Relaxed structures: Al0.0625Ga0.9375As0.8125Sb0.1875/Al0.75Ga0.25As on In0.5625Al0.4375P(001)

Each layer is strained to the substrate's lattice, and an alloy is one quasirandom cell.

Bulk Al0.0625Ga0.9375As0.8125Sb0.1875, strained in its (001) plane (1 Al, 13 As, 15 Ga and 3 Sb atoms), relaxed in r2SCAN+rVV10:
32
Lattice="8.0624 0 0 0 8.0624 0 0 0 11.5447" pbc="T T T"
Ga 3.949 4.032 0.642
Ga 0.096 4.131 0.715
Ga 4.009 8.058 0.746
Al 0.011 7.969 0.838
As 2.038 4.05 2.184
Sb 6.036 4.043 2.183
As 2.032 8.049 2.193
As 6.025 8.045 2.2
Ga 2.019 2.001 3.587
Ga 2.035 6.066 3.609
Ga 6.047 1.931 3.686
Ga 6.029 6.125 3.707
As 0.033 1.983 5.05
As 4.001 1.986 5.052
As 0.031 6.076 5.05
As 4 6.077 5.055
Ga 0.088 4.03 6.417
Ga 3.951 4.045 6.398
Ga 4.012 8.048 6.497
Ga 0.016 8.061 6.515
As 2.035 4.049 7.903
Sb 6.035 4.043 7.914
As 2.029 8.049 7.91
As 6.03 8.041 7.917
Ga 2.091 2.004 9.275
Ga 5.95 1.923 9.38
Ga 2.024 6.067 9.352
Ga 6.046 6.127 9.456
Sb 0.025 1.989 10.825
As 3.987 1.982 10.818
As 0.037 6.093 10.82
As 4.001 6.078 10.823

Bulk Al0.75Ga0.25As, strained in its (001) plane (12 Al, 16 As and 4 Ga atoms), relaxed in r2SCAN+rVV10:
32
Lattice="8.0624 0 0 0 8.0624 0 0 0 11.2504" pbc="T T T"
Al 8.061 -0.001 0.703
Ga 4.032 4.031 0.702
Al 8.061 4.032 0.7
Al 4.033 8.061 0.706
As 2.016 0.001 2.109
As 6.046 0 2.111
As 2.014 4.03 2.111
As 6.048 4.031 2.113
Al 2.015 2.015 3.517
Al 6.047 2.015 3.516
Al 2.015 6.048 3.517
Al 6.047 6.048 3.516
As 0 2.017 4.92
As 4.031 2.016 4.919
As 4.032 6.047 4.92
As 8.061 6.046 4.922
Al 0.001 0.002 6.326
Ga 4.031 0.001 6.33
Al 0.001 4.03 6.326
Ga 4.031 4.03 6.331
As 2.015 0 7.737
As 2.013 4.032 7.736
As 6.049 4.033 7.734
As 6.048 8.06 7.736
Al 2.018 2.018 9.137
Ga 6.044 2.017 9.14
Al 2.018 6.045 9.14
Al 6.044 6.045 9.144
As 0.002 2.015 10.546
As 4.029 2.013 10.548
As 0 6.047 10.545
As 4.03 6.049 10.547

A superlattice of the two layers (21 Al, 44 As, 27 Ga and 4 Sb atoms), relaxed in r2SCAN:
96
Lattice="8.0624 0 0 0 8.0624 0 0 0 34.1959" pbc="T T T"
Ga 0.093 4.029 0.691
Ga 3.948 4.029 0.698
Ga 4.037 0.002 0.772
Al 8.058 0.006 0.757
As 2.009 0.005 2.154
As 6.055 0.003 2.201
As 2.016 4.028 2.193
Sb 6.054 4.025 2.199
Ga 2.018 1.988 3.598
Ga 2.008 6.077 3.58
Ga 6.048 1.928 3.711
Ga 6.057 6.131 3.693
As 3.998 6.084 5.017
As 0.037 1.98 5.068
As 3.999 1.983 5.063
As 0.036 6.081 5.063
Ga 0.091 4.031 6.429
Ga 3.951 4.058 6.388
Ga 4.014 8.038 6.494
Ga 0.02 8.061 6.53
Sb 6.031 4.044 7.922
As 2.041 4.053 7.908
As 2.035 8.046 7.919
As 6.029 8.037 7.926
Ga 2.092 2.005 9.281
Ga 5.947 1.919 9.392
Ga 2.024 6.068 9.362
Ga 6.045 6.128 9.469
Sb 0.028 1.985 10.841
As 3.983 1.979 10.831
As 0.04 6.098 10.835
As 3.998 6.08 10.836
Ga 3.951 4.032 12.195
Ga 0.098 4.135 12.272
Ga 3.996 8.056 12.311
Al 0.02 7.966 12.41
Sb 6.034 4.047 13.736
As 2.043 4.05 13.737
As 2.034 8.041 13.79
As 6.019 8.038 13.753
Ga 6.045 1.928 15.226
Ga 2.017 2.022 15.16
Ga 2.044 6.037 15.2
Ga 6.014 6.125 15.268
As 0.016 2 16.608
As 4.014 2 16.613
As 0.015 6.059 16.614
As 4.011 6.063 16.666
Al 0.023 -0.001 18.032
Ga 4.033 4.02 18.023
Al 8.059 4.029 18.001
Al 4.007 0.013 18.058
As 6.051 0.004 19.425
As 2.007 4.027 19.428
As 6.053 4.027 19.429
As 2.009 0.004 19.47
Al 6.051 2.015 20.841
Al 2.012 6.037 20.849
Al 6.047 6.048 20.834
Al 2.009 2.025 20.855
As 4.033 2.018 22.245
As 4.034 6.044 22.244
As 8.058 2.019 22.258
As 8.057 6.044 22.251
Al 0 0 23.658
Ga 4.032 0.001 23.658
Ga 4.034 4.031 23.661
Al 8.061 4.032 23.661
As 2.015 -0.001 25.071
As 2.014 4.033 25.069
As 6.048 4.035 25.068
As 6.048 8.059 25.069
Al 2.018 2.018 26.473
Ga 6.044 2.019 26.473
Al 2.018 6.046 26.478
Al 6.042 6.043 26.479
As 0.001 2.019 27.884
As 4.031 2.015 27.884
As 4.033 6.048 27.885
As 8.06 6.044 27.881
Al 4.044 0 29.29
Al 8.052 -0.001 29.284
Al -0.001 4.032 29.295
Ga 4.032 4.03 29.297
As 2.016 0.001 30.668
As 6.049 0 30.713
As 2.014 4.031 30.712
As 6.049 4.032 30.713
Al 2.017 1.993 32.092
Al 6.047 2.02 32.122
Al 6.046 6.044 32.124
Al 2.019 6.07 32.093
As 0.016 1.998 33.508
As 4.017 1.997 33.513
As 0.017 6.067 33.512
As 4.017 6.065 33.516
